Relaxed structures from a DFT study of MoO(PhMe) adsorbed on Mo(110)

They can include metastable forms and reference structures, such as a clean host or a free molecule. Learned potentials proposed many of the starting structures, and made any amorphous part.

A slab (C7H8Mo65O), relaxed in rev-vdW-DF2 with the first 32 atoms held:
81
Lattice="10.9074 0 0 -3.6358 10.2836 0 0 0 25" pbc="T T F"
Mo 0 0 6
Mo 2.727 0 6
Mo 5.454 0 6
Mo 8.181 0 6
Mo -0.909 2.571 6
Mo 1.818 2.571 6
Mo 4.545 2.571 6
Mo 7.272 2.571 6
Mo -1.818 5.142 6
Mo 0.909 5.142 6
Mo 3.636 5.142 6
Mo 6.363 5.142 6
Mo -2.727 7.713 6
Mo 0 7.713 6
Mo 2.727 7.713 6
Mo 5.454 7.713 6
Mo 0.909 1.285 8.226
Mo 3.636 1.285 8.226
Mo 6.363 1.285 8.226
Mo 9.089 1.285 8.226
Mo 0 3.856 8.226
Mo 2.727 3.856 8.226
Mo 5.454 3.856 8.226
Mo 8.181 3.856 8.226
Mo -0.909 6.427 8.226
Mo 1.818 6.427 8.226
Mo 4.545 6.427 8.226
Mo 7.272 6.427 8.226
Mo -1.818 8.998 8.226
Mo 0.909 8.998 8.226
Mo 3.636 8.998 8.226
Mo 6.363 8.998 8.226
Mo 9.985 2.546 10.442
Mo 7.271 2.553 10.431
Mo 0 7.728 10.446
Mo 2.757 7.741 10.43
Mo 5.447 0.008 10.459
Mo 1.803 2.578 10.485
Mo 4.539 2.577 10.452
Mo -1.787 5.143 10.467
Mo 0.892 5.14 10.506
Mo 6.372 5.147 10.464
Mo 3.642 5.157 10.474
Mo -2.709 7.692 10.483
Mo 5.47 7.705 10.451
Mo -0.908 10.28 10.459
Mo 4.555 10.278 10.468
Mo 7.275 10.27 10.472
Mo 0.939 1.24 12.615
Mo 3.619 1.304 12.626
Mo 6.338 1.278 12.568
Mo 9.126 1.267 12.622
Mo 5.502 3.798 12.586
Mo 8.18 3.817 12.583
Mo 7.207 6.463 12.637
Mo 1.793 6.588 12.552
Mo -1.798 8.961 12.607
Mo 0.892 9.012 12.613
Mo 3.656 9.011 12.561
Mo 6.368 8.973 12.619
Mo 2.83 3.818 12.685
Mo 4.54 6.375 12.678
Mo 0.007 3.752 12.811
Mo -0.919 6.388 12.804
O 2.954 5.546 13.986
Mo 1.038 5.192 14.529
C 8.433 5.547 14.517
C 9.166 3.178 14.614
C 8.037 4.123 14.681
H 7.592 6.252 14.776
H 8.902 2.122 14.867
C -1.209 5.96 15.198
C -0.485 3.594 15.32
H 7.159 3.884 15.293
H 0.334 1.589 15.468
H -1.207 6.96 15.639
C -0.501 4.92 15.927
C 0.221 2.494 16.089
H 1.228 2.795 16.415
H -0.134 5.073 16.95
H -0.365 2.222 16.987

A slab (C7H8Mo65O), relaxed in rev-vdW-DF2 with the first 32 atoms held:
81
Lattice="10.9074 0 0 -3.6358 10.2836 0 0 0 25" pbc="T T F"
Mo 0 0 6
Mo 2.727 0 6
Mo 5.454 0 6
Mo 8.181 0 6
Mo -0.909 2.571 6
Mo 1.818 2.571 6
Mo 4.545 2.571 6
Mo 7.272 2.571 6
Mo -1.818 5.142 6
Mo 0.909 5.142 6
Mo 3.636 5.142 6
Mo 6.363 5.142 6
Mo -2.727 7.713 6
Mo 0 7.713 6
Mo 2.727 7.713 6
Mo 5.454 7.713 6
Mo 0.909 1.285 8.226
Mo 3.636 1.285 8.226
Mo 6.363 1.285 8.226
Mo 9.089 1.285 8.226
Mo 0 3.856 8.226
Mo 2.727 3.856 8.226
Mo 5.454 3.856 8.226
Mo 8.181 3.856 8.226
Mo -0.909 6.427 8.226
Mo 1.818 6.427 8.226
Mo 4.545 6.427 8.226
Mo 7.272 6.427 8.226
Mo -1.818 8.998 8.226
Mo 0.909 8.998 8.226
Mo 3.636 8.998 8.226
Mo 6.363 8.998 8.226
Mo -0.901 2.609 10.431
Mo 3.628 5.125 10.436
Mo -2.727 7.731 10.447
Mo 2.719 7.682 10.438
Mo 0.015 0.001 10.454
Mo 1.824 2.566 10.467
Mo 4.552 2.561 10.47
Mo 7.278 2.578 10.489
Mo 0.903 5.145 10.457
Mo 6.35 5.141 10.459
Mo 9.056 5.163 10.473
Mo -0.006 7.709 10.464
Mo 5.458 7.717 10.472
Mo -0.904 10.275 10.474
Mo 1.817 10.276 10.47
Mo 4.552 10.279 10.46
Mo 0.94 1.296 12.601
Mo 3.691 1.284 12.632
Mo 9.208 1.293 12.582
Mo 0.006 3.857 12.58
Mo 2.711 3.864 12.585
Mo 5.386 3.907 12.608
Mo -0.886 6.389 12.597
Mo 1.799 6.443 12.584
Mo -1.811 8.981 12.618
Mo 0.894 9.013 12.623
Mo 6.314 1.346 12.708
Mo 8.161 3.792 12.687
Mo 4.517 6.449 12.659
Mo 7.272 6.4 12.719
Mo 3.614 8.994 12.652
Mo 6.394 9.009 12.714
O 7.814 2.02 14.011
Mo 4.644 10.266 14.474
C 5.687 5.942 14.746
C 7.245 7.876 14.663
C 7.065 6.421 14.861
C 4.566 6.852 14.935
H 5.524 4.888 15.031
H -2.66 8.228 14.971
C 6.163 8.768 15.213
H 3.652 6.389 15.319
C 4.847 8.213 15.435
H 7.78 5.867 15.474
H -3.289 10.256 15.85
C 6.667 9.821 16.19
H 9.603 0.398 16.34
H 4.345 8.462 16.388
H 6.79 9.38 17.195

A slab (C7H8Mo65O), relaxed in rev-vdW-DF2 with the first 32 atoms held:
81
Lattice="10.9074 0 0 -3.6358 10.2836 0 0 0 25" pbc="T T F"
Mo 0 0 6
Mo 2.727 0 6
Mo 5.454 0 6
Mo 8.181 0 6
Mo -0.909 2.571 6
Mo 1.818 2.571 6
Mo 4.545 2.571 6
Mo 7.272 2.571 6
Mo -1.818 5.142 6
Mo 0.909 5.142 6
Mo 3.636 5.142 6
Mo 6.363 5.142 6
Mo -2.727 7.713 6
Mo 0 7.713 6
Mo 2.727 7.713 6
Mo 5.454 7.713 6
Mo 0.909 1.285 8.226
Mo 3.636 1.285 8.226
Mo 6.363 1.285 8.226
Mo 9.089 1.285 8.226
Mo 0 3.856 8.226
Mo 2.727 3.856 8.226
Mo 5.454 3.856 8.226
Mo 8.181 3.856 8.226
Mo -0.909 6.427 8.226
Mo 1.818 6.427 8.226
Mo 4.545 6.427 8.226
Mo 7.272 6.427 8.226
Mo -1.818 8.998 8.226
Mo 0.909 8.998 8.226
Mo 3.636 8.998 8.226
Mo 6.363 8.998 8.226
Mo 7.258 2.545 10.443
Mo 4.544 2.553 10.431
Mo -2.728 7.728 10.447
Mo 0.031 7.74 10.43
Mo 2.719 0.008 10.46
Mo 1.812 2.577 10.451
Mo 9.985 2.577 10.483
Mo 3.646 5.148 10.464
Mo 6.394 5.144 10.466
Mo 9.073 5.139 10.504
Mo 0.915 5.157 10.474
Mo 2.744 7.705 10.451
Mo 5.472 7.692 10.483
Mo -3.635 10.28 10.459
Mo 1.829 10.278 10.469
Mo 4.548 10.27 10.472
Mo 9.12 1.24 12.615
Mo 0.889 1.307 12.627
Mo 3.611 1.278 12.567
Mo 6.4 1.267 12.624
Mo 2.774 3.8 12.585
Mo 5.455 3.816 12.583
Mo 4.48 6.462 12.636
Mo -0.932 6.59 12.552
Mo -1.833 9.011 12.614
Mo 0.929 9.012 12.563
Mo 3.641 8.973 12.62
Mo 6.382 8.963 12.608
Mo 0.105 3.822 12.688
Mo 1.813 6.375 12.679
Mo 8.192 3.75 12.799
Mo 7.262 6.388 12.803
O 0.227 5.551 13.989
Mo -1.693 5.198 14.526
C 5.708 5.542 14.52
C 6.418 3.17 14.619
C 5.299 4.122 14.686
H 4.87 6.252 14.777
H 6.164 2.116 14.878
C 6.978 5.952 15.205
C 7.681 3.614 15.281
H 4.407 3.888 15.279
H 6.974 6.95 15.655
H 8.229 2.809 15.783
C 7.688 4.915 15.938
C 8.195 5.105 17.347
H 8.497 6.148 17.529
H 9.053 4.448 17.566
H 7.408 4.858 18.082

A slab (C7H8Mo65O), relaxed in rev-vdW-DF2 with the first 32 atoms held:
81
Lattice="10.9074 0 0 -3.6358 10.2836 0 0 0 25" pbc="T T F"
Mo 0 0 6
Mo 2.727 0 6
Mo 5.454 0 6
Mo 8.181 0 6
Mo -0.909 2.571 6
Mo 1.818 2.571 6
Mo 4.545 2.571 6
Mo 7.272 2.571 6
Mo -1.818 5.142 6
Mo 0.909 5.142 6
Mo 3.636 5.142 6
Mo 6.363 5.142 6
Mo -2.727 7.713 6
Mo 0 7.713 6
Mo 2.727 7.713 6
Mo 5.454 7.713 6
Mo 0.909 1.285 8.226
Mo 3.636 1.285 8.226
Mo 6.363 1.285 8.226
Mo 9.089 1.285 8.226
Mo 0 3.856 8.226
Mo 2.727 3.856 8.226
Mo 5.454 3.856 8.226
Mo 8.181 3.856 8.226
Mo -0.909 6.427 8.226
Mo 1.818 6.427 8.226
Mo 4.545 6.427 8.226
Mo 7.272 6.427 8.226
Mo -1.818 8.998 8.226
Mo 0.909 8.998 8.226
Mo 3.636 8.998 8.226
Mo 6.363 8.998 8.226
Mo -0.909 2.585 10.447
Mo 1.848 2.599 10.431
Mo 2.726 7.694 10.431
Mo 5.44 7.688 10.442
Mo 2.733 0.015 10.474
Mo 5.463 0.005 10.464
Mo 8.212 0.001 10.466
Mo 7.29 2.55 10.484
Mo 4.562 2.563 10.451
Mo -1.817 5.137 10.459
Mo 0.902 5.149 10.459
Mo 3.646 5.135 10.467
Mo 6.366 5.127 10.472
Mo -0.006 7.718 10.452
Mo 8.165 7.719 10.485
Mo 7.255 10.282 10.505
Mo 6.297 1.319 12.637
Mo 0.883 1.445 12.553
Mo 5.459 3.83 12.62
Mo 8.2 3.817 12.608
Mo -0.017 3.869 12.614
Mo 2.747 3.868 12.561
Mo -0.926 6.445 12.626
Mo 1.792 6.419 12.568
Mo 4.581 6.407 12.623
Mo 7.303 6.38 12.614
Mo 0.957 8.939 12.586
Mo 3.635 8.959 12.583
Mo 3.631 1.233 12.679
Mo -1.714 8.959 12.685
Mo 9.08 1.243 12.805
Mo 6.37 8.89 12.81
O 2.045 0.403 13.987
Mo 0.13 0.045 14.529
C 7.524 0.394 14.518
C 4.627 8.309 14.605
C 3.494 9.252 14.681
H 6.682 1.096 14.778
H 4.364 7.252 14.856
C 8.79 0.806 15.199
C 5.881 8.724 15.317
H 2.62 9.009 15.296
H 6.702 6.72 15.461
H 8.79 1.805 15.644
C 5.863 10.048 15.926
C 6.585 7.622 16.084
H 7.591 7.922 16.417
H 6.23 10.2 16.949
H 5.995 7.347 16.978

A slab (C7H8Mo65O), relaxed in rev-vdW-DF2 with the first 32 atoms held:
81
Lattice="10.9074 0 0 -3.6358 10.2836 0 0 0 25" pbc="T T F"
Mo 0 0 6
Mo 2.727 0 6
Mo 5.454 0 6
Mo 8.181 0 6
Mo -0.909 2.571 6
Mo 1.818 2.571 6
Mo 4.545 2.571 6
Mo 7.272 2.571 6
Mo -1.818 5.142 6
Mo 0.909 5.142 6
Mo 3.636 5.142 6
Mo 6.363 5.142 6
Mo -2.727 7.713 6
Mo 0 7.713 6
Mo 2.727 7.713 6
Mo 5.454 7.713 6
Mo 0.909 1.285 8.226
Mo 3.636 1.285 8.226
Mo 6.363 1.285 8.226
Mo 9.089 1.285 8.226
Mo 0 3.856 8.226
Mo 2.727 3.856 8.226
Mo 5.454 3.856 8.226
Mo 8.181 3.856 8.226
Mo -0.909 6.427 8.226
Mo 1.818 6.427 8.226
Mo 4.545 6.427 8.226
Mo 7.272 6.427 8.226
Mo -1.818 8.998 8.226
Mo 0.909 8.998 8.226
Mo 3.636 8.998 8.226
Mo 6.363 8.998 8.226
Mo 4.556 2.594 10.438
Mo 0.905 5.144 10.449
Mo 2.723 7.713 10.448
Mo 8.145 7.692 10.422
Mo 5.465 0.006 10.47
Mo 8.182 0.008 10.454
Mo -0.91 2.577 10.469
Mo 1.817 2.577 10.476
Mo 7.266 2.573 10.464
Mo -1.818 5.141 10.468
Mo 6.36 5.14 10.459
Mo 3.622 5.156 10.488
Mo 0.008 7.689 10.454
Mo 5.434 7.729 10.472
Mo -0.899 10.278 10.46
Mo 7.266 10.275 10.492
Mo 6.33 1.289 12.625
Mo 9.02 1.36 12.594
Mo 0.006 3.831 12.621
Mo 2.703 3.845 12.613
Mo 5.421 3.836 12.599
Mo 8.153 3.863 12.61
Mo -0.922 6.393 12.596
Mo 4.61 6.409 12.614
Mo 7.264 6.431 12.574
Mo -1.783 8.913 12.584
Mo 3.59 1.276 12.664
Mo 0.801 1.35 12.717
Mo 1.814 6.467 12.72
Mo 3.688 9.023 12.684
Mo 6.401 9.077 12.68
Mo 0.927 8.989 12.751
O -2.926 9.998 14.026
Mo -0.914 10.155 14.485
C 3.467 7.278 14.603
C 1.026 7.507 14.85
C 2.487 9.552 14.776
C 2.179 6.635 14.898
H 4.354 6.652 14.869
C 3.654 8.709 14.857
C 1.13 8.98 14.904
H 6.225 0.309 15.12
H 0.084 7.087 15.223
H 4.546 9.062 15.379
H 2.915 4.672 15.454
H 1.166 4.9 15.707
H 0.526 9.496 15.745
C 2.145 5.4 15.765
H 2.339 5.662 16.823
